Relaxed structures: NiAl(110) on Al-ended LiAlO2(101) (γ-LiAlO2 structure)

The metal film is strained to fit the substrate, and the learned potential PET-MAD placed it. DFT then relaxed the substrate's upper half and the film's two nearest planes, with the rest of the film rigid.

The substrate's slab alone (36 Al, 36 Li and 72 O atoms), relaxed in r2SCAN+rVV10:
144
Lattice="8.0807 -5.1427 0 8.0807 10.2854 0 0 0 30.5436" pbc="T T F"
Li 9.584 -2.562 5.5
Li 9.584 2.581 5.5
Li 9.584 7.723 5.5
O 8.494 -3.87 6.081
O 8.495 1.273 6.081
O 8.494 6.416 6.081
Li 8.352 -0.589 6.254
Li 8.352 4.554 6.254
Li 8.352 9.696 6.254
O 2.056 -1.148 6.477
O 10.137 -1.148 6.477
O 10.137 3.995 6.477
Li 2.047 0.66 6.793
Li 10.128 0.66 6.793
Li 10.128 5.803 6.793
Li 5.678 -0.898 7.146
Li 5.678 4.245 7.146
Li 13.758 4.245 7.146
O 5.776 1.044 7.212
O 5.776 6.187 7.212
O 13.856 6.187 7.212
Al 7.399 -3.447 7.369
Al 7.399 1.695 7.369
Al 7.399 6.838 7.369
O 7.33 -1.665 7.586
O 7.33 3.477 7.586
O 7.33 8.62 7.586
Al 2.741 -1.69 7.976
O 3.009 1.705 7.983
O 11.09 1.705 7.983
Al 2.741 3.452 7.976
Al 10.822 3.452 7.976
O 11.09 6.848 7.983
O 4.24 -0.852 8.418
Al 4.511 0.915 8.41
Al 12.592 0.915 8.41
O 4.24 4.291 8.418
O 12.321 4.291 8.418
Al 12.592 6.058 8.41
O 8.052 -4.273 8.824
O 8.052 0.87 8.824
O 8.052 6.012 8.824
Al 8.032 -0.891 9.026
Al 8.032 4.252 9.026
Al 8.032 9.395 9.026
O 9.645 -1.52 9.306
O 9.645 3.623 9.306
O 9.645 8.765 9.306
Li 1.597 1.633 9.478
Li 9.677 1.633 9.478
Li 9.677 6.775 9.478
Li 5.18 -1.602 9.969
O 5.033 1.492 9.987
O 13.114 1.492 9.987
Li 5.18 3.541 9.969
Li 13.261 3.541 9.969
O 13.114 6.635 9.987
Li 6.842 -4.16 10.406
O 6.989 -1.081 10.438
Li 6.842 0.983 10.406
O 6.989 4.062 10.438
O 15.07 4.062 10.438
Li 6.842 6.126 10.406
Li 2.348 -0.959 10.96
Li 10.429 -0.959 10.96
Li 10.429 4.184 10.96
O 2.381 1.067 11.124
O 10.461 1.067 11.124
O 10.461 6.21 11.124
Al 4.003 1.671 11.402
Al 12.084 1.671 11.402
Al 12.084 6.813 11.402
O 3.991 -1.72 11.627
O 3.991 3.423 11.627
O 12.072 3.423 11.627
O 7.775 -3.423 11.932
O 7.775 1.719 11.933
O 7.775 6.862 11.933
Al 7.569 -1.668 11.978
Al 7.569 3.474 11.978
Al 7.569 8.617 11.978
O 9.054 -0.861 12.438
Al 1.169 0.894 12.403
Al 9.25 0.894 12.403
O 9.054 4.281 12.438
Al 9.25 6.037 12.403
O 9.054 9.424 12.438
O 4.7 0.849 12.793
O 12.782 0.85 12.793
O 12.781 5.992 12.793
Al 4.705 -0.908 13.012
Al 4.706 4.234 13.011
Al 12.786 4.234 13.011
O 6.343 -1.496 13.232
O 6.343 3.647 13.232
O 14.424 3.645 13.232
Li 6.367 -3.509 13.308
Li 6.367 1.633 13.309
Li 6.369 6.774 13.306
Li 10.038 -1.655 13.904
Li 10.038 3.486 13.903
Li 10.038 8.629 13.903
O 1.731 1.48 13.964
O 9.812 1.48 13.964
O 9.812 6.621 13.964
Li 3.5 0.972 14.427
Li 11.581 0.972 14.427
Li 11.581 6.114 14.428
O 3.714 -1.076 14.466
O 3.714 4.068 14.465
O 11.795 4.067 14.466
Li 7.176 -1.146 14.929
Li 7.179 4.003 14.929
Li 7.177 9.135 14.928
O 7.157 -3.948 14.967
O 7.158 1.189 14.969
O 7.159 6.33 14.969
Al 8.787 -3.45 15.401
Al 8.787 1.692 15.401
Al 8.788 6.833 15.401
O 8.857 -1.701 15.575
O 8.857 3.44 15.576
O 8.856 8.582 15.574
O 4.496 1.724 15.888
O 12.577 1.724 15.888
O 12.577 6.867 15.891
Al 5.864 0.766 15.993
Al 5.864 5.906 15.994
Al 13.947 5.909 15.993
Al 4.281 -1.695 16.064
Al 4.282 3.448 16.063
Al 12.364 3.449 16.063
O 5.837 -0.895 16.301
O 5.837 4.248 16.3
O 13.92 4.248 16.299
Al 1.64 -0.75 16.73
Al 9.723 -0.749 16.731
Al 9.725 4.393 16.732
O 1.089 0.832 16.83
O 9.174 0.834 16.831
O 9.172 5.975 16.831
O 3.116 -1.309 17.259
O 3.118 3.832 17.259
O 11.202 3.834 17.261

The substrate's slab alone (36 Al, 36 Li and 72 O atoms), relaxed in r2SCAN+rVV10:
144
Lattice="8.0807 -5.1427 0 8.0807 10.2854 0 0 0 30.5436" pbc="T T F"
Li 9.584 -2.562 5.5
Li 9.584 2.581 5.5
Li 9.584 7.723 5.5
O 8.494 -3.87 6.081
O 8.495 1.273 6.081
O 8.494 6.416 6.081
Li 8.352 -0.589 6.254
Li 8.352 4.554 6.254
Li 8.352 9.696 6.254
O 2.056 -1.148 6.477
O 10.137 -1.148 6.477
O 10.137 3.995 6.477
Li 2.047 0.66 6.793
Li 10.128 0.66 6.793
Li 10.128 5.803 6.793
Li 5.678 -0.898 7.146
Li 5.678 4.245 7.146
Li 13.758 4.245 7.146
O 5.776 1.044 7.212
O 5.776 6.187 7.212
O 13.856 6.187 7.212
Al 7.399 -3.447 7.369
Al 7.399 1.695 7.369
Al 7.399 6.838 7.369
O 7.33 -1.665 7.586
O 7.33 3.477 7.586
O 7.33 8.62 7.586
Al 2.741 -1.69 7.976
O 3.009 1.705 7.983
O 11.09 1.705 7.983
Al 2.741 3.452 7.976
Al 10.822 3.452 7.976
O 11.09 6.848 7.983
O 4.24 -0.852 8.418
Al 4.511 0.915 8.41
Al 12.592 0.915 8.41
O 4.24 4.291 8.418
O 12.321 4.291 8.418
Al 12.592 6.058 8.41
O 8.052 -4.273 8.824
O 8.052 0.87 8.824
O 8.052 6.012 8.824
Al 8.032 -0.891 9.026
Al 8.032 4.252 9.026
Al 8.032 9.395 9.026
O 9.645 -1.52 9.306
O 9.645 3.623 9.306
O 9.645 8.765 9.306
Li 1.597 1.633 9.478
Li 9.677 1.633 9.478
Li 9.677 6.775 9.478
Li 5.18 -1.602 9.969
O 5.033 1.492 9.987
O 13.114 1.492 9.987
Li 5.18 3.541 9.969
Li 13.261 3.541 9.969
O 13.114 6.635 9.987
Li 6.842 -4.16 10.406
O 6.989 -1.081 10.438
Li 6.842 0.983 10.406
O 6.989 4.062 10.438
O 15.07 4.062 10.438
Li 6.842 6.126 10.406
Li 2.348 -0.959 10.96
Li 10.429 -0.959 10.96
Li 10.429 4.184 10.96
O 2.381 1.067 11.124
O 10.461 1.067 11.124
O 10.461 6.21 11.124
Al 4.003 1.671 11.402
Al 12.084 1.671 11.402
Al 12.084 6.813 11.402
O 3.99 -1.72 11.621
O 3.99 3.423 11.621
O 12.07 3.423 11.621
O 7.775 -3.423 11.936
O 7.775 1.719 11.936
O 7.775 6.862 11.936
Al 7.569 -1.664 11.98
Al 7.569 3.478 11.98
Al 7.569 8.621 11.98
O 9.059 -0.864 12.426
Al 1.17 0.89 12.404
Al 9.25 0.89 12.404
O 9.059 4.278 12.426
Al 9.25 6.033 12.404
O 9.059 9.421 12.426
O 4.697 0.849 12.797
O 12.777 0.849 12.797
O 12.777 5.991 12.797
Al 4.698 -0.911 13.009
Al 4.698 4.231 13.009
Al 12.779 4.231 13.009
O 6.336 -1.492 13.226
O 6.336 3.651 13.226
O 14.417 3.651 13.226
Li 6.371 -3.526 13.283
Li 6.371 1.617 13.283
Li 6.371 6.76 13.283
Li 10.017 -1.641 13.913
Li 10.017 3.502 13.913
Li 10.017 8.645 13.913
O 1.721 1.462 13.975
O 9.802 1.462 13.975
O 9.802 6.604 13.975
Li 3.493 0.965 14.426
Li 11.574 0.965 14.426
Li 11.574 6.108 14.426
O 3.705 -1.086 14.46
O 3.705 4.057 14.46
O 11.786 4.057 14.46
O 7.117 -3.696 15.026
Li 7.044 -1.596 15.017
O 7.117 1.447 15.026
Li 7.044 3.547 15.017
O 7.117 6.589 15.026
Li 7.044 8.689 15.017
Al 8.812 -3.441 15.426
Al 8.812 1.701 15.426
Al 8.812 6.844 15.426
O 8.882 -1.691 15.581
O 8.882 3.452 15.581
O 8.882 8.595 15.581
O 4.474 1.71 15.897
O 12.554 1.711 15.897
O 12.554 6.853 15.897
Al 5.866 0.767 15.96
Al 5.866 5.91 15.96
Al 13.947 5.91 15.96
Al 4.266 -1.702 16.061
Al 4.266 3.441 16.061
Al 12.347 3.441 16.061
O 5.831 -0.893 16.265
O 5.831 4.25 16.265
O 13.912 4.25 16.265
Al 1.644 -0.741 16.745
Al 9.725 -0.741 16.745
Al 9.725 4.402 16.745
O 1.067 0.83 16.853
O 9.148 0.831 16.853
O 9.148 5.973 16.853
O 3.125 -1.293 17.269
O 3.125 3.85 17.269
O 11.206 3.85 17.269

The strained film alone (44 Al and 44 Ni atoms), relaxed in r2SCAN+rVV10:
88
Lattice="8.0807 -5.1427 0 8.0807 10.2854 0 0 0 30.5436" pbc="T T F"
Al 9.006 -3.221 19.144
Al 7.536 -0.884 19.144
Al 2.394 -0.416 19.144
Al 11.209 0.987 19.144
Al 6.067 1.454 19.144
Al 9.74 3.324 19.144
Al 4.598 3.792 19.144
Al 13.413 5.194 19.144
Al 8.271 5.662 19.144
Al 11.944 7.532 19.144
Al 6.802 7.999 19.144
Ni 6.435 -2.987 19.344
Ni 10.108 -1.117 19.344
Ni 4.965 -0.65 19.344
Ni 8.638 1.22 19.344
Ni 3.496 1.688 19.344
Ni 12.311 3.09 19.344
Ni 7.169 3.558 19.344
Ni 15.985 4.96 19.344
Ni 10.842 5.428 19.344
Ni 5.7 5.895 19.344
Ni 9.373 7.766 19.344
Al 7.169 -4.156 21.286
Ni 8.271 -2.053 21.294
Al 5.7 -1.819 21.286
Ni 3.128 -1.585 21.294
Ni 11.944 -0.183 21.294
Al 9.373 0.051 21.286
Ni 6.801 0.285 21.294
Al 4.23 0.519 21.286
Ni 1.659 0.753 21.294
Al 13.046 1.921 21.286
Ni 10.475 2.155 21.294
Al 7.903 2.389 21.286
Ni 5.332 2.623 21.294
Al 2.761 2.856 21.286
Ni 14.148 4.025 21.294
Al 11.576 4.259 21.286
Ni 9.005 4.493 21.294
Al 6.434 4.726 21.286
Ni 12.678 6.363 21.294
Al 10.107 6.596 21.286
Ni 7.536 6.83 21.294
Al 8.638 8.934 21.286
Al 9.005 -3.222 23.331
Ni 6.434 -2.988 23.331
Ni 10.107 -1.118 23.331
Al 7.536 -0.884 23.331
Ni 4.965 -0.65 23.331
Al 2.394 -0.416 23.331
Al 11.209 0.986 23.331
Ni 8.638 1.22 23.331
Al 6.067 1.454 23.331
Ni 3.496 1.687 23.331
Ni 12.311 3.09 23.331
Al 9.74 3.324 23.331
Ni 7.169 3.557 23.331
Al 4.598 3.791 23.331
Ni 15.984 4.96 23.331
Al 13.413 5.194 23.331
Ni 10.842 5.428 23.331
Al 8.271 5.661 23.331
Ni 5.699 5.895 23.331
Al 11.944 7.531 23.331
Ni 9.372 7.765 23.331
Al 6.801 7.999 23.331
Al 7.169 -4.157 25.352
Ni 8.271 -2.053 25.352
Al 5.7 -1.819 25.352
Ni 3.128 -1.585 25.352
Ni 11.944 -0.183 25.352
Al 9.372 0.051 25.352
Ni 6.801 0.285 25.352
Al 4.23 0.519 25.352
Ni 1.659 0.752 25.352
Al 13.046 1.921 25.352
Ni 10.475 2.155 25.352
Al 7.903 2.389 25.352
Ni 5.332 2.622 25.352
Al 2.761 2.856 25.352
Ni 14.148 4.025 25.352
Al 11.576 4.259 25.352
Ni 9.005 4.492 25.352
Al 6.434 4.726 25.352
Ni 12.678 6.363 25.352
Al 10.107 6.596 25.352
Ni 7.536 6.83 25.352
Al 8.638 8.934 25.352
